Relaxed structures: AgZn2InS4

In AgZn2InS4, every Zn atom was replaced by Cd or Hg. Each began in the structure of AgZn2InS4, and the atoms and the lattice relaxed within its symmetry.

AgZn2InS4 (I-42m), relaxed in r2SCAN (our DFT code):
{"group": "I-42m", "cell": {"a": 5.587, "c": 11.237}, "sites": [["Ag", "2a", 0, 0, 0], ["In", "2b", 0, 0, 0.5], ["S", "8i", 0.2456, 0.2456, 0.6363], ["Zn", "4d", 0, 0.5, 0.25]]}

AgZn2InS4 (I-42m), relaxed in r2SCAN+D3(BJ) (our DFT code):
{"group": "I-42m", "cell": {"a": 5.555, "c": 11.19}, "sites": [["Ag", "2a", 0, 0, 0], ["In", "2b", 0, 0, 0.5], ["S", "8i", 0.246, 0.246, 0.6364], ["Zn", "4d", 0, 0.5, 0.25]]}

AgZn2InS4 (I-42m), relaxed in WC (SIESTA):
{"group": "I-42m", "cell": {"a": 5.579, "c": 11.242}, "sites": [["Ag", "2a", 0, 0, 0], ["In", "2b", 0, 0, 0.5], ["S", "8i", 0.2492, 0.2492, 0.6354], ["Zn", "4d", 0, 0.5, 0.25]]}

AgCd2InS4 (I-42m), relaxed in r2SCAN (our DFT code):
{"group": "I-42m", "cell": {"a": 5.893, "c": 11.524}, "sites": [["Ag", "2a", 0, 0, 0], ["Cd", "4d", 0, 0.5, 0.25], ["In", "2b", 0, 0, 0.5], ["S", "8i", 0.2437, 0.2437, 0.6231]]}

AgCd2InS4 (I-42m), relaxed in r2SCAN+D3(BJ) (our DFT code):
{"group": "I-42m", "cell": {"a": 5.863, "c": 11.459}, "sites": [["Ag", "2a", 0, 0, 0], ["Cd", "4d", 0, 0.5, 0.25], ["In", "2b", 0, 0, 0.5], ["S", "8i", 0.2442, 0.2442, 0.6231]]}

AgCd2InS4 (I-42m), relaxed in WC (SIESTA):
{"group": "I-42m", "cell": {"a": 5.848, "c": 11.522}, "sites": [["Ag", "2a", 0, 0, 0], ["Cd", "4d", 0, 0.5, 0.25], ["In", "2b", 0, 0, 0.5], ["S", "8i", 0.2479, 0.2479, 0.6231]]}

AgHg2InS4 (I-42m), relaxed in r2SCAN+D3(BJ) (our DFT code):
{"group": "I-42m", "cell": {"a": 5.88, "c": 11.529}, "sites": [["Ag", "2a", 0, 0, 0], ["Hg", "4d", 0, 0.5, 0.25], ["In", "2b", 0, 0, 0.5], ["S", "8i", 0.2455, 0.2455, 0.6211]]}

AgHg2InS4 (I-42m), relaxed in WC (SIESTA):
{"group": "I-42m", "cell": {"a": 5.9, "c": 11.497}, "sites": [["Ag", "2a", 0, 0, 0], ["Hg", "4d", 0, 0.5, 0.25], ["In", "2b", 0, 0, 0.5], ["S", "8i", 0.2487, 0.2487, 0.6212]]}

AgCd2InS4 (I-42m), held on the lattice of AgZn2InS4, relaxed in r2SCAN (our DFT code):
{"group": "I-42m", "cell": {"a": 5.587, "c": 11.238}, "sites": [["Ag", "2a", 0, 0, 0], ["Cd", "4d", 0, 0.5, 0.25], ["In", "2b", 0, 0, 0.5], ["S", "8i", 0.2476, 0.2476, 0.623]]}

AgCd2InS4 (I-42m), held on the lattice of AgZn2InS4, relaxed in PBEsol (our DFT code):
{"group": "I-42m", "cell": {"a": 5.539, "c": 11.158}, "sites": [["Ag", "2a", 0, 0, 0], ["Cd", "4d", 0, 0.5, 0.25], ["In", "2b", 0, 0, 0.5], ["S", "8i", 0.25, 0.25, 0.1229]]}

AgCd2InS4 (I-42m), held on the lattice of AgZn2InS4, relaxed in r2SCAN+D3(BJ) (our DFT code):
{"group": "I-42m", "cell": {"a": 5.555, "c": 11.19}, "sites": [["Ag", "2a", 0, 0, 0], ["Cd", "4d", 0, 0.5, 0.25], ["In", "2b", 0, 0, 0.5], ["S", "8i", 0.248, 0.248, 0.623]]}

AgCd2InS4 (I-42m), held on the lattice of AgZn2InS4, relaxed in WC (SIESTA):
{"group": "I-42m", "cell": {"a": 5.579, "c": 11.242}, "sites": [["Ag", "2a", 0, 0, 0], ["Cd", "4d", 0, 0.5, 0.25], ["In", "2b", 0, 0, 0.5], ["S", "8i", 0.2498, 0.2498, 0.1232]]}
